Relaxed structures from a DFT study of an O vacancy holding one H in amorphous In-Ga-Zn oxide (In:Ga:Zn = 1:1:2)

They can include metastable forms and reference structures, such as a clean host or a free molecule. Learned potentials proposed many of the starting structures, and made any amorphous part.

A periodic cell (Ga18HIn18O89Zn36, charge +1), relaxed in r2SCAN:
162
Lattice="12.6079 0 0 0 12.6079 0 0 0 12.6079" pbc="T T T"
O 9.839 0.05 0.046
Zn 7.881 3.474 0.036
O 1.76 6.145 0.053
O 11.01 9.608 0.106
O 3.245 11.95 0.114
Zn 5.204 12.041 0.09
O 5.152 9.821 0.17
O 11.784 7.016 0.268
In 9.72 7.821 0.403
O 1.536 9.994 0.381
O 8.413 9.683 0.627
Zn 11.689 0.488 0.715
O 7.002 12.068 0.701
O 2.517 3.206 0.789
H 8.37 5.826 0.925
In 2.514 1.061 0.987
Ga 6.063 6.46 1.014
Ga 8.365 0.591 1.141
O 7.552 5.324 1.106
Ga 12.529 9.737 1.154
Zn 9.83 10.948 1.246
Zn 3.027 6.738 1.325
Zn 3.471 10.171 1.288
Ga 10.748 3.831 1.395
O 12.525 4.431 1.384
Ga 0.355 6.229 1.37
Zn 6.67 10.232 1.517
O 8.073 2.331 1.573
O 4.511 1.416 1.707
O 11.251 2.091 1.723
O 4.561 5.64 1.664
In 4.539 3.536 1.819
O 11.856 11.341 1.932
O 6.213 7.828 2.205
O 3.328 8.404 2.354
O 9.636 8.06 2.478
O 9.882 4.882 2.572
O 12.55 8.59 2.551
O 9.333 12.525 2.637
O 1.338 1.137 2.731
In 1.027 3.205 2.682
O 4.633 11.07 2.696
O 1.586 6.305 2.775
Zn 8.065 4.597 3.041
Ga 4.821 0.244 3.149
O 6.157 3.792 3.303
Zn 7.223 2.139 3.398
Ga 4.738 7.746 3.375
Zn 1.626 8.254 3.425
O 7.325 10.199 3.381
O 2.99 3.587 3.498
In 10.47 1.641 3.605
In 7.828 8.195 3.586
O 6.543 0.452 3.714
Ga 10.977 8.286 3.71
Ga 12.134 11.249 3.789
Zn 8.109 11.863 3.977
O 12.015 3.363 4.065
Zn 10.897 5.02 4.177
Zn 2.593 5.363 4.171
O 7.537 6.13 4.238
O 8.847 2.767 4.297
O 11.674 6.756 4.418
Zn 5.607 10.555 4.417
O 11.727 0.276 4.52
Ga 1.702 0.452 4.466
O 3.575 0.64 4.463
O 1.276 11.251 4.453
O 4.259 6.367 4.595
O 11.145 9.925 4.577
O 5.517 8.653 4.749
In 5.868 4.983 5.037
Zn 3.55 2.451 5.163
O 9.21 8.22 5.173
O 1.711 8.345 5.303
O 1.542 1.911 5.739
O 1.38 5.027 5.745
O 8.943 11.825 5.733
Zn 9.689 9.979 5.94
O 10.158 4.818 6.004
In 8.786 6.394 6.019
In 0.427 6.891 5.966
O 5.672 11.619 5.984
In 12.544 3.286 6.061
O 4.528 3.817 6.148
Zn 1.833 10.156 6.091
Zn 10.737 0.006 6.193
O 10.772 1.959 6.449
In 8.843 3.103 6.41
In 4.513 7.975 6.463
Zn 7.269 12.535 6.647
O 7.238 4.945 6.693
O 7.254 1.839 6.809
O 3.686 9.838 6.833
Zn 3.061 4.911 6.908
Ga 4.165 11.971 6.957
O 4.137 1.269 7.213
O 2.18 12.011 7.171
Zn 5.599 2.523 7.449
O 3.197 6.746 7.524
O 6.364 7.896 7.53
O 11.788 6.999 7.585
O 11.185 11.416 7.648
In 2.164 1.539 7.838
O 9.257 9.529 7.801
O 12.138 3.843 8.036
O 9.06 6.576 8.147
Zn 7.279 9.438 8.137
O 1.195 9.588 8.118
Zn 10.597 5.177 8.173
O 2.449 3.707 8.288
O 7.563 11.395 8.296
O 9.372 3.494 8.463
In 7.025 6.118 8.494
Zn 10.285 8.07 8.454
In 10.964 1.975 8.576
Ga 9.488 11.326 8.617
Zn 0.428 7.992 8.737
In 0.44 11.528 8.658
O 0.329 1.055 8.776
O 4.577 11.513 8.76
In 3.178 9.927 8.891
O 9.567 0.518 9.1
Zn 0.912 4.587 9.136
O 5.758 3.006 9.395
O 5.212 5.782 9.369
Zn 7.854 3.269 9.562
In 3.292 6.543 9.642
Zn 3.819 3.276 9.671
O 1.173 6.461 9.744
Zn 6.292 11.632 9.666
O 11.488 8.369 10.02
Zn 3.719 0.111 10.135
O 2.707 1.716 10.099
O 2.274 11.393 10.113
O 10.927 5.442 10.234
O 3.816 8.481 10.253
O 6.621 9.602 10.289
O 7.581 5.145 10.429
O 9.532 10.584 10.358
Zn 0.733 1.684 10.682
O 11.232 2.107 10.724
O 12.436 11.191 10.713
O 5.492 0.23 10.943
O 3.501 4.781 10.945
Ga 11.15 9.956 10.905
Zn 9.525 0.915 10.964
O 0.633 3.804 11.04
Ga 5.68 5.096 11.028
Zn 12.25 6.774 11.038
Ga 11.303 3.872 11.129
Zn 6.035 2.026 11.152
O 8.004 2.168 11.172
Zn 9.207 5.938 11.225
Ga 5.33 8.715 11.315
Zn 8.045 10.135 11.457
Ga 1.472 11.402 11.765
O 5.683 6.907 11.888
Ga 2.067 4.423 12.073
O 5.774 3.696 12.303
O 0.809 0.542 12.351
O 9.94 4.152 12.381

A periodic cell (Ga18HIn18O89Zn36, charge +1), relaxed in HSE06:
162
Lattice="12.6079 0 0 0 12.6079 0 0 0 12.6079" pbc="T T T"
O 9.834 0.065 0.047
Zn 7.865 3.469 0.034
O 1.775 6.113 0.056
O 11.025 9.605 0.103
O 3.247 11.966 0.126
Zn 5.21 12.027 0.071
O 5.156 9.825 0.173
O 11.818 7.027 0.279
In 9.752 7.819 0.417
O 1.537 10.013 0.392
O 8.425 9.683 0.625
Zn 11.694 0.488 0.725
O 6.984 12.089 0.747
O 2.523 3.192 0.773
H 8.353 5.842 0.889
In 2.519 1.064 0.993
Ga 6.047 6.454 1.021
Ga 8.363 0.596 1.145
O 7.548 5.34 1.092
Ga 12.533 9.755 1.159
Zn 9.835 10.96 1.227
Ga 0.37 6.184 1.348
Zn 3.021 6.737 1.338
Zn 3.481 10.179 1.303
Ga 10.735 3.815 1.398
O 12.517 4.404 1.397
Zn 6.692 10.246 1.516
O 8.082 2.335 1.571
O 4.547 5.615 1.633
O 4.495 1.438 1.733
O 11.251 2.085 1.741
In 4.509 3.536 1.843
O 11.851 11.352 1.933
O 6.2 7.8 2.23
O 3.329 8.398 2.365
O 9.636 8.052 2.482
O 9.87 4.852 2.579
O 12.545 8.659 2.586
O 9.322 12.521 2.632
O 1.345 1.13 2.731
In 0.998 3.177 2.688
O 4.614 11.086 2.718
O 1.563 6.325 2.767
Zn 8.042 4.621 3.016
Ga 4.823 0.253 3.155
O 6.148 3.792 3.303
Zn 7.229 2.143 3.398
Ga 4.73 7.744 3.395
Zn 1.621 8.264 3.428
O 7.309 10.178 3.39
O 2.948 3.593 3.481
In 10.458 1.621 3.599
In 7.832 8.184 3.574
O 6.537 0.46 3.729
Ga 10.981 8.296 3.703
Ga 12.12 11.241 3.793
Zn 8.096 11.855 3.967
O 12.019 3.358 4.083
Zn 10.885 5.005 4.18
Zn 2.573 5.372 4.158
O 7.524 6.129 4.232
O 8.859 2.727 4.309
O 11.643 6.756 4.411
Zn 5.59 10.55 4.425
O 11.699 0.265 4.513
Ga 1.711 0.441 4.466
O 3.571 0.653 4.461
O 1.255 11.257 4.472
O 4.258 6.343 4.572
O 11.113 9.928 4.574
O 5.475 8.653 4.774
In 5.858 4.984 5.029
Zn 3.522 2.465 5.144
O 9.166 8.21 5.18
O 1.663 8.341 5.311
O 1.538 1.898 5.743
O 1.374 5.036 5.74
O 8.932 11.82 5.728
In 0.395 6.877 5.941
Zn 9.656 9.969 5.932
O 10.12 4.816 5.995
In 8.76 6.385 6.012
O 5.657 11.617 5.995
In 12.554 3.267 6.064
O 4.521 3.811 6.123
Zn 1.824 10.143 6.113
Zn 10.727 12.606 6.194
In 8.864 3.078 6.405
O 10.787 1.952 6.464
In 4.535 7.995 6.504
Zn 7.266 12.531 6.65
O 7.204 4.977 6.688
O 7.267 1.844 6.807
Zn 3.06 4.915 6.898
O 3.672 9.827 6.864
Ga 4.162 11.971 6.979
O 4.137 1.26 7.242
O 2.186 12.011 7.188
Zn 5.601 2.521 7.425
O 3.247 6.738 7.529
O 6.372 7.912 7.55
O 11.802 7.004 7.575
O 11.198 11.428 7.661
In 2.171 1.536 7.839
O 9.275 9.534 7.805
O 12.141 3.845 8.019
O 9.055 6.575 8.132
Zn 7.307 9.444 8.144
O 1.195 9.603 8.146
Zn 10.586 5.165 8.161
O 2.445 3.704 8.268
O 7.581 11.4 8.308
O 9.379 3.483 8.448
Zn 10.293 8.06 8.439
In 7.022 6.129 8.484
In 10.975 1.974 8.576
Ga 9.505 11.329 8.623
Zn 0.432 7.992 8.734
In 0.444 11.538 8.666
O 0.34 1.058 8.772
O 4.576 11.498 8.771
In 3.166 9.937 8.91
O 9.593 0.517 9.105
Zn 0.915 4.589 9.128
O 5.763 3.02 9.37
O 5.23 5.81 9.386
Zn 3.822 3.289 9.648
Zn 7.86 3.287 9.552
In 3.306 6.55 9.639
O 1.197 6.467 9.736
Zn 6.288 11.613 9.666
O 11.494 8.363 10.018
Zn 3.729 0.119 10.132
O 2.718 1.724 10.082
O 2.283 11.403 10.126
O 10.943 5.439 10.233
O 3.82 8.485 10.252
O 6.624 9.595 10.302
O 7.595 5.166 10.409
O 9.558 10.573 10.356
Zn 0.748 1.687 10.678
O 11.244 2.119 10.71
O 12.455 11.18 10.711
O 5.503 0.234 10.94
O 3.503 4.786 10.92
Ga 11.173 9.947 10.902
Zn 9.536 0.939 10.964
O 0.641 3.808 11.036
Ga 5.705 5.111 11.023
Zn 12.259 6.778 11.034
Zn 6.046 2.035 11.113
Ga 11.317 3.874 11.127
O 8.011 2.182 11.158
Zn 9.224 5.941 11.213
Ga 5.327 8.716 11.321
Zn 8.084 10.067 11.436
Ga 1.483 11.413 11.773
O 5.691 6.917 11.898
Ga 2.092 4.407 12.055
O 5.788 3.707 12.272
O 0.817 0.546 12.353
O 9.961 4.145 12.379

A periodic cell (Ga18HIn18O89Zn36, charge +1), relaxed in r2SCAN:
162
Lattice="12.6079 0 0 0 12.6079 0 0 0 12.6079" pbc="T T T"
O 9.908 0.041 0.131
O 1.574 6.283 0.11
O 10.883 9.56 0.147
O 3.249 11.97 0.094
O 8.121 9.202 0.25
O 5.116 9.887 0.164
O 11.49 6.773 0.26
Zn 5.339 11.993 0.319
O 1.435 9.969 0.404
In 9.563 7.593 0.541
O 2.466 3.259 0.829
O 7.302 11.918 0.758
O 7.802 5.708 0.912
Zn 11.704 0.365 1.024
In 2.514 1.08 0.985
Ga 6.167 6.489 0.964
Ga 12.392 9.761 1.197
Ga 8.508 0.619 1.325
Zn 2.97 6.775 1.326
Zn 3.405 10.233 1.276
O 8.044 2.372 1.435
Ga 10.797 3.801 1.477
O 4.569 5.732 1.489
Ga 0.207 6.405 1.517
Zn 6.733 10.015 1.45
O 4.537 1.473 1.65
O 12.513 4.555 1.566
In 4.566 3.613 1.735
O 11.406 2.098 1.872
O 12.097 11.343 2.079
O 6.183 7.887 2.189
O 3.29 8.484 2.342
O 12.481 8.347 2.398
O 9.524 7.966 2.568
O 4.673 11.219 2.608
In 1.044 3.227 2.712
O 9.85 4.669 2.744
Zn 8.001 5.018 2.749
O 1.42 1.166 2.786
O 1.634 6.342 2.816
O 9.418 0.203 2.869
Ga 4.871 0.381 3.153
O 6.213 3.948 3.179
Zn 7.353 2.319 3.292
Ga 4.707 7.808 3.338
O 7.343 10.28 3.341
Zn 1.587 8.282 3.412
O 3.052 3.633 3.51
O 6.585 0.625 3.713
In 7.734 8.281 3.704
In 10.571 1.73 3.807
Ga 10.895 8.25 3.758
Ga 12.198 11.251 3.903
Zn 8.128 11.957 3.98
O 12.087 3.385 4.19
Zn 2.616 5.393 4.199
Zn 10.895 4.992 4.279
O 7.505 6.223 4.281
O 11.679 6.741 4.426
Zn 5.606 10.669 4.357
Ga 1.771 0.45 4.497
O 3.641 0.693 4.493
O 8.813 2.625 4.512
O 1.367 11.245 4.531
O 4.298 6.412 4.588
O 11.225 9.864 4.623
O 11.828 0.264 4.66
O 5.477 8.756 4.704
In 5.883 4.974 4.995
Zn 3.557 2.507 5.164
O 9.216 8.259 5.23
O 1.736 8.358 5.289
O 1.633 1.886 5.807
O 1.448 5.04 5.802
O 8.93 11.823 5.785
In 0.457 6.896 5.958
Zn 9.727 10.008 6.002
O 5.708 11.637 6.014
In 0.068 3.268 6.147
O 10.139 4.88 6.092
In 8.751 6.428 6.066
Zn 1.887 10.154 6.131
O 4.577 3.817 6.2
Zn 10.72 0.002 6.254
In 4.498 7.959 6.417
O 10.816 1.959 6.479
In 8.839 3.148 6.484
O 7.249 4.888 6.673
Zn 7.285 12.522 6.735
O 3.739 9.826 6.891
Zn 3.098 4.903 7.015
Ga 4.242 11.937 7.085
O 4.191 1.226 7.334
O 2.246 11.961 7.28
O 7.304 1.814 7.357
O 6.417 7.818 7.386
Zn 5.512 2.584 7.609
O 3.193 6.767 7.561
O 11.806 7.002 7.571
O 11.112 11.456 7.779
In 2.203 1.445 7.913
O 9.26 9.512 7.869
O 12.17 3.835 8.073
Zn 10.612 5.119 8.149
Zn 7.256 9.405 8.071
O 1.175 9.574 8.103
O 9.037 6.543 8.246
O 2.419 3.633 8.326
Zn 10.334 8.048 8.427
O 7.565 11.376 8.366
O 9.404 3.413 8.51
In 6.939 6.055 8.45
In 11.023 1.949 8.587
Zn 0.479 7.946 8.739
In 0.421 11.488 8.721
O 0.328 1.008 8.804
Ga 9.447 11.302 8.768
In 3.145 9.919 8.919
O 4.607 11.462 8.904
O 9.493 0.548 9.247
Zn 8.049 2.128 9.172
Zn 0.914 4.568 9.206
O 5.106 5.624 9.288
O 5.507 2.936 9.645
In 3.294 6.521 9.711
O 1.174 6.443 9.782
Zn 6.343 11.503 9.824
Zn 3.546 3.171 9.888
O 11.561 8.33 10.018
O 6.637 9.455 10.135
O 2.613 1.553 10.228
O 10.884 5.455 10.192
O 2.218 11.328 10.175
O 3.782 8.476 10.292
Zn 3.733 12.597 10.4
O 7.402 5.408 10.471
O 9.465 10.444 10.507
Zn 9.144 6.343 10.592
O 11.265 2.141 10.712
Ga 5.705 4.532 10.69
Zn 0.661 1.638 10.778
O 12.353 11.193 10.753
Zn 8.315 8.76 10.9
O 3.377 4.777 11.03
Ga 11.18 9.851 10.958
O 5.567 0.118 11.121
O 8.04 2.212 11.1
O 0.562 3.858 11.112
Ga 11.236 3.921 11.148
Zn 12.237 6.735 11.091
Zn 9.649 1.066 11.156
H 6.543 6.677 11.253
Ga 5.303 8.874 11.273
Zn 6.152 1.893 11.379
O 5.85 7.124 11.823
Ga 1.393 11.393 11.823
Ga 1.93 4.533 12.188
O 5.835 3.65 12.35
O 0.76 0.513 12.441
O 10.004 4.041 12.475
Zn 8.005 3.702 12.575
Zn 9.081 10.878 12.602

A periodic cell (Ga18HIn18O89Zn36, charge +1), relaxed in HSE06:
162
Lattice="12.6079 0 0 0 12.6079 0 0 0 12.6079" pbc="T T T"
O 9.897 0.082 0.126
O 1.606 6.249 0.113
O 10.937 9.593 0.138
O 3.255 11.983 0.122
O 5.125 9.891 0.164
O 11.549 6.805 0.255
O 8.158 9.27 0.275
Zn 5.325 11.997 0.274
O 1.461 9.988 0.413
In 9.69 7.75 0.521
O 7.281 11.948 0.746
O 2.463 3.241 0.815
O 7.708 5.561 0.917
Zn 11.707 0.373 1.019
In 2.514 1.082 0.998
Ga 6.149 6.446 0.973
Ga 12.431 9.79 1.211
Ga 8.493 0.629 1.329
Zn 2.976 6.777 1.339
Zn 3.427 10.236 1.302
O 8.027 2.369 1.458
Ga 10.783 3.801 1.475
O 4.548 5.698 1.48
Ga 0.238 6.379 1.498
Zn 6.743 10.05 1.454
O 12.498 4.549 1.583
O 4.519 1.476 1.679
In 4.554 3.599 1.738
O 11.402 2.103 1.875
O 12.11 11.363 2.086
O 6.185 7.838 2.201
O 12.48 8.386 2.41
O 3.305 8.471 2.362
O 9.544 7.961 2.551
O 4.659 11.208 2.647
In 1.013 3.208 2.707
O 1.422 1.167 2.79
O 9.829 4.614 2.762
Zn 7.984 4.987 2.754
O 1.617 6.362 2.815
O 9.408 0.198 2.857
Ga 4.867 0.369 3.162
O 6.171 3.909 3.217
Zn 7.335 2.299 3.319
O 7.339 10.25 3.345
Ga 4.719 7.792 3.357
Zn 1.589 8.29 3.417
O 3 3.643 3.485
O 6.58 0.593 3.713
In 7.751 8.254 3.668
Ga 10.915 8.262 3.737
In 10.553 1.727 3.79
Ga 12.179 11.265 3.91
Zn 8.133 11.937 3.972
O 12.082 3.373 4.199
Zn 2.604 5.403 4.189
Zn 10.889 4.981 4.272
O 7.498 6.209 4.275
O 11.652 6.74 4.414
Zn 5.606 10.646 4.374
Ga 1.781 0.451 4.498
O 3.639 0.71 4.495
O 8.809 2.582 4.534
O 4.3 6.395 4.587
O 11.201 9.873 4.61
O 1.339 11.264 4.553
O 11.781 0.268 4.655
O 5.472 8.735 4.724
In 5.877 4.972 5
Zn 3.524 2.54 5.113
O 9.187 8.246 5.216
O 1.666 8.362 5.295
O 1.623 1.885 5.806
O 1.432 5.049 5.793
O 8.919 11.808 5.784
In 0.42 6.881 5.936
Zn 9.702 9.988 5.99
O 5.691 11.634 6.023
In 0.057 3.258 6.147
O 10.115 4.877 6.079
In 8.737 6.42 6.051
Zn 1.874 10.143 6.144
O 4.564 3.806 6.178
Zn 10.7 0.005 6.259
In 4.531 7.967 6.449
O 10.819 1.96 6.501
In 8.849 3.144 6.483
O 7.23 4.901 6.674
Zn 7.279 12.514 6.735
O 3.721 9.804 6.905
Zn 3.089 4.904 6.995
Ga 4.234 11.931 7.097
O 7.311 1.818 7.343
O 2.249 11.963 7.287
O 4.193 1.204 7.392
O 6.423 7.825 7.418
Zn 5.513 2.575 7.576
O 3.241 6.756 7.558
O 11.815 7.013 7.562
O 11.123 11.483 7.799
In 2.202 1.449 7.896
O 9.282 9.519 7.874
O 12.165 3.846 8.058
Zn 7.288 9.402 8.082
O 1.175 9.592 8.131
Zn 10.586 5.117 8.156
O 9.031 6.549 8.203
O 2.41 3.633 8.302
Zn 10.326 8.029 8.432
O 7.583 11.377 8.373
O 9.408 3.413 8.5
In 6.962 6.06 8.46
In 11.031 1.954 8.589
Zn 0.468 7.955 8.732
In 0.433 11.504 8.724
O 0.338 1.016 8.793
Ga 9.461 11.316 8.768
In 3.138 9.913 8.928
O 4.612 11.425 8.897
O 9.498 0.563 9.25
Zn 8.055 2.135 9.161
Zn 0.915 4.573 9.192
O 5.138 5.664 9.317
O 5.519 2.962 9.613
In 3.309 6.524 9.695
Zn 3.559 3.176 9.845
O 1.196 6.454 9.763
Zn 6.341 11.481 9.814
O 11.554 8.335 10.019
O 2.623 1.563 10.201
O 10.891 5.45 10.206
O 6.647 9.442 10.156
O 2.241 11.332 10.182
Zn 3.745 0.006 10.338
O 3.79 8.473 10.289
O 7.404 5.424 10.48
O 9.487 10.456 10.509
O 11.282 2.151 10.7
Ga 5.707 4.534 10.687
O 12.389 11.19 10.746
Zn 0.681 1.636 10.768
Zn 9.153 6.253 10.762
Zn 8.312 8.782 10.944
Ga 11.204 9.868 10.942
O 3.379 4.776 10.991
O 5.564 0.123 11.087
O 8.029 2.233 11.096
O 0.577 3.864 11.104
Zn 12.257 6.738 11.069
Zn 9.649 1.114 11.152
Ga 11.264 3.919 11.153
Zn 6.14 1.901 11.34
H 6.537 6.677 11.266
Ga 5.301 8.866 11.282
O 5.869 7.136 11.848
Ga 1.428 11.405 11.828
Ga 1.963 4.515 12.167
O 5.774 3.621 12.324
O 0.776 0.516 12.439
O 10.018 4.039 12.464
Zn 7.973 3.688 12.601
Zn 9.064 10.946 12.556

A periodic cell (Ga18HIn18O89Zn36, charge +1), relaxed in r2SCAN:
162
Lattice="12.6079 0 0 0 12.6079 0 0 0 12.6079" pbc="T T T"
Zn 8.022 3.718 0.001
O 3.373 11.992 0.047
O 9.958 0.04 0.139
O 1.58 6.284 0.088
O 8.248 8.936 0.115
O 10.913 9.581 0.146
O 5.214 9.843 0.052
O 11.373 6.691 0.223
Zn 9.256 10.762 0.204
Zn 5.456 11.926 0.279
O 1.464 10.026 0.383
O 7.436 11.734 0.725
O 2.508 3.264 0.819
In 9.483 7.315 0.791
Ga 6.181 6.462 0.894
Zn 11.746 0.388 1.029
In 2.584 1.069 0.971
O 7.885 5.76 0.96
Zn 3.028 6.74 1.225
Ga 12.433 9.741 1.199
Zn 3.465 10.207 1.201
Ga 8.53 0.569 1.289
O 7.947 2.286 1.388
Zn 6.777 9.824 1.391
Ga 10.844 3.857 1.506
O 12.56 4.577 1.532
Ga 0.234 6.45 1.473
O 4.585 1.511 1.687
In 4.605 3.648 1.79
O 4.651 5.822 1.829
O 11.425 2.128 1.878
O 6.29 7.905 2.106
O 12.105 11.335 2.069
O 3.357 8.448 2.23
O 0.019 8.256 2.253
O 4.71 11.24 2.54
In 1.074 3.232 2.69
O 9.918 4.856 2.709
O 9.509 8.047 2.69
O 1.47 1.157 2.775
Zn 8.022 4.98 2.849
O 1.713 6.279 2.779
O 9.397 0.218 2.873
Ga 4.914 0.379 3.141
O 6.278 3.897 3.205
Ga 4.75 7.625 3.197
Zn 7.369 2.232 3.296
Zn 1.665 8.222 3.343
O 7.344 10.258 3.301
O 3.1 3.555 3.503
In 10.578 1.748 3.8
In 7.673 8.289 3.813
O 6.592 0.567 3.856
Ga 12.182 11.261 3.896
Ga 10.741 8.206 4.041
Zn 8.196 11.855 3.981
Zn 2.669 5.332 4.149
O 12.083 3.414 4.173
Zn 10.92 5.072 4.336
O 7.441 6.24 4.29
Zn 5.585 10.626 4.285
O 8.851 2.736 4.429
Ga 1.833 0.413 4.477
O 3.706 0.609 4.527
O 11.804 6.794 4.465
O 1.348 11.239 4.541
O 4.309 6.357 4.622
O 5.384 8.719 4.561
O 11.193 9.899 4.598
O 11.795 0.271 4.664
In 5.875 4.912 5.027
Zn 3.591 2.45 5.16
O 1.935 8.361 5.226
O 9.193 8.22 5.334
O 1.5 4.939 5.731
O 1.693 1.815 5.807
O 8.897 11.776 5.811
In 0.691 6.881 5.961
In 0.145 3.194 6.094
O 10.07 4.982 6.106
Zn 1.911 10.164 6.133
Zn 10.629 0.035 6.222
O 4.54 3.766 6.216
In 8.49 6.423 6.216
O 5.836 11.339 6.162
In 4.331 7.934 6.273
Zn 9.95 9.956 6.253
In 8.798 3.23 6.442
O 10.734 1.989 6.476
Zn 7.273 0.043 6.606
O 7.225 4.756 6.621
Zn 3.09 4.867 7.009
O 3.739 9.814 6.958
O 6.348 7.994 7.125
H 11.183 8.967 7.116
Ga 4.285 11.871 7.152
O 7.297 1.864 7.313
O 2.297 11.944 7.281
O 4.321 1.166 7.402
O 2.993 6.761 7.482
Zn 6.914 9.867 7.479
O 12.051 6.741 7.555
Zn 5.526 2.719 7.674
O 10.995 11.505 7.782
In 2.289 1.407 7.949
Zn 10.953 5.199 7.893
O 12.241 3.704 8.025
O 8.851 9.655 7.965
O 1.136 9.567 8.123
Zn 10.213 8.183 8.216
O 2.431 3.612 8.342
O 8.913 6.689 8.301
O 7.422 11.65 8.422
O 9.367 3.45 8.539
In 11.039 1.936 8.573
Zn 0.329 7.966 8.747
In 0.347 11.474 8.67
O 0.352 0.977 8.767
Ga 9.303 11.373 8.76
In 6.815 6.978 8.907
In 3.095 9.935 8.972
O 4.593 11.446 9.012
Zn 8.02 2.07 9.134
Zn 0.905 4.559 9.2
O 9.468 0.605 9.255
O 5.061 5.931 9.26
Zn 8.96 5.01 9.637
O 5.528 3.212 9.68
In 3.137 6.556 9.667
Zn 6.257 12.141 9.718
O 1.039 6.436 9.833
Zn 3.598 3.206 9.906
O 11.31 8.282 9.972
O 6.465 8.797 10.012
O 10.9 5.252 10.054
O 2.649 1.579 10.228
O 2.143 11.387 10.158
O 3.565 8.485 10.364
O 7.413 5.591 10.484
O 9.414 10.567 10.541
Zn 3.67 12.576 10.592
Zn 0.703 1.628 10.746
O 11.29 2.081 10.702
O 12.286 11.14 10.697
Ga 5.627 4.983 10.799
Zn 8.018 9.314 10.838
Ga 11.098 9.818 10.935
O 3.36 4.821 11.002
Zn 11.968 6.679 10.991
O 8.048 2.288 11.064
O 0.593 3.801 11.114
O 5.552 0.379 11.215
Zn 9.633 1.078 11.177
Ga 11.293 3.848 11.182
Ga 5.146 8.57 11.33
Zn 6.103 2.206 11.358
Ga 1.279 11.376 11.77
O 5.346 6.825 11.928
Ga 1.933 4.535 12.178
O 0.794 0.503 12.432
O 5.853 3.9 12.416
O 10.034 3.979 12.492

A periodic cell (Ga18HIn18O89Zn36, charge +1), relaxed in HSE06:
162
Lattice="12.6079 0 0 0 12.6079 0 0 0 12.6079" pbc="T T T"
O 9.957 0.045 0.137
O 1.58 6.269 0.105
O 8.278 8.935 0.143
O 10.943 9.605 0.135
O 5.214 9.848 0.056
O 3.375 12.021 0.055
O 11.356 6.69 0.227
Zn 9.283 10.762 0.22
Zn 5.46 11.923 0.259
O 1.475 10.054 0.389
O 7.44 11.724 0.724
O 2.499 3.26 0.81
In 9.478 7.299 0.814
Ga 6.167 6.465 0.903
Zn 11.748 0.384 1.036
In 2.578 1.081 0.977
O 7.877 5.784 0.969
Ga 12.448 9.748 1.198
Zn 3.469 10.22 1.21
Ga 8.528 0.56 1.283
Zn 3.024 6.728 1.252
O 7.942 2.27 1.387
Zn 6.782 9.825 1.398
Ga 10.84 3.85 1.505
Ga 0.232 6.449 1.469
O 12.547 4.58 1.558
O 4.569 1.526 1.699
In 4.605 3.643 1.789
O 4.648 5.788 1.811
O 11.412 2.125 1.882
O 6.272 7.898 2.125
O 12.108 11.328 2.083
O 0.039 8.253 2.222
O 3.362 8.443 2.243
O 4.697 11.246 2.559
In 1.071 3.239 2.69
O 9.896 4.821 2.709
O 9.497 8.039 2.701
O 1.47 1.171 2.775
Zn 8.005 4.997 2.843
O 1.704 6.279 2.789
O 9.39 0.212 2.862
Ga 4.908 0.386 3.138
O 6.276 3.891 3.211
Ga 4.747 7.65 3.225
Zn 7.377 2.227 3.299
Zn 1.661 8.222 3.336
O 7.337 10.245 3.314
O 3.085 3.561 3.485
O 6.584 0.56 3.847
In 10.575 1.736 3.788
In 7.665 8.285 3.816
Ga 12.171 11.261 3.908
Zn 8.194 11.854 3.98
Zn 2.692 5.34 4.14
Ga 10.704 8.205 4.069
O 12.089 3.402 4.179
Zn 10.911 5.05 4.322
O 7.433 6.249 4.295
Zn 5.582 10.63 4.296
O 8.863 2.696 4.445
O 11.769 6.789 4.445
Ga 1.838 0.416 4.472
O 3.701 0.623 4.517
O 4.327 6.365 4.621
O 5.381 8.726 4.591
O 11.187 9.892 4.604
O 1.331 11.255 4.556
O 11.762 0.265 4.661
In 5.877 4.91 5.018
Zn 3.573 2.465 5.144
O 1.886 8.355 5.224
O 9.168 8.214 5.341
O 1.511 4.937 5.712
O 1.688 1.81 5.808
O 8.888 11.782 5.813
In 0.665 6.856 5.904
In 0.159 3.192 6.088
O 10.06 4.984 6.097
Zn 1.898 10.151 6.139
Zn 10.614 0.045 6.234
O 4.544 3.769 6.197
In 8.488 6.411 6.213
O 5.821 11.346 6.182
In 4.354 7.937 6.306
Zn 9.965 9.956 6.272
In 8.806 3.226 6.436
O 10.739 1.991 6.491
Zn 7.274 0.045 6.614
O 7.236 4.745 6.585
Zn 3.091 4.87 7.002
O 3.719 9.802 6.965
H 11.181 8.867 7.111
O 6.338 8.011 7.163
Ga 4.271 11.875 7.164
O 7.304 1.873 7.311
O 2.3 11.949 7.289
O 4.311 1.165 7.418
O 12.144 6.668 7.549
O 3.053 6.755 7.495
Zn 6.916 9.886 7.478
Zn 5.526 2.712 7.66
O 10.998 11.471 7.767
In 2.286 1.408 7.949
Zn 10.964 5.191 7.87
O 12.255 3.699 8.008
O 8.847 9.67 7.965
O 1.125 9.582 8.134
O 2.422 3.616 8.328
O 8.886 6.692 8.29
Zn 10.168 8.196 8.251
O 7.436 11.668 8.433
O 9.381 3.462 8.524
In 11.056 1.954 8.568
Zn 0.314 7.963 8.723
In 0.345 11.48 8.668
O 0.352 0.97 8.755
Ga 9.31 11.375 8.76
In 6.809 6.997 8.931
In 3.078 9.938 8.971
O 4.582 11.431 9.01
Zn 8.059 2.065 9.116
O 9.504 0.604 9.239
Zn 0.901 4.591 9.186
O 5.073 5.945 9.288
Zn 8.966 5.027 9.619
O 5.519 3.22 9.671
In 3.15 6.565 9.671
Zn 6.238 12.107 9.716
O 1.06 6.459 9.846
Zn 3.588 3.225 9.888
O 10.906 5.256 10.048
O 11.306 8.289 9.971
O 6.484 8.801 10.044
O 2.647 1.587 10.207
O 2.15 11.387 10.163
O 3.582 8.493 10.346
O 7.421 5.597 10.478
O 9.424 10.564 10.538
Zn 3.663 12.589 10.594
Zn 0.707 1.637 10.742
O 11.297 2.096 10.684
O 12.301 11.138 10.685
Ga 5.648 4.974 10.793
Zn 8.035 9.311 10.878
Ga 11.109 9.828 10.928
O 8.055 2.268 11.048
O 3.351 4.828 10.995
Zn 11.966 6.689 10.989
O 0.588 3.814 11.111
O 5.552 0.377 11.205
Zn 9.654 1.076 11.164
Ga 11.294 3.855 11.174
Zn 6.109 2.205 11.324
Ga 5.144 8.575 11.335
Ga 1.284 11.388 11.767
O 5.35 6.841 11.94
Ga 1.935 4.535 12.168
O 0.798 0.508 12.43
O 5.868 3.895 12.4
O 10.041 3.969 12.488
Zn 8.025 3.687 12.601
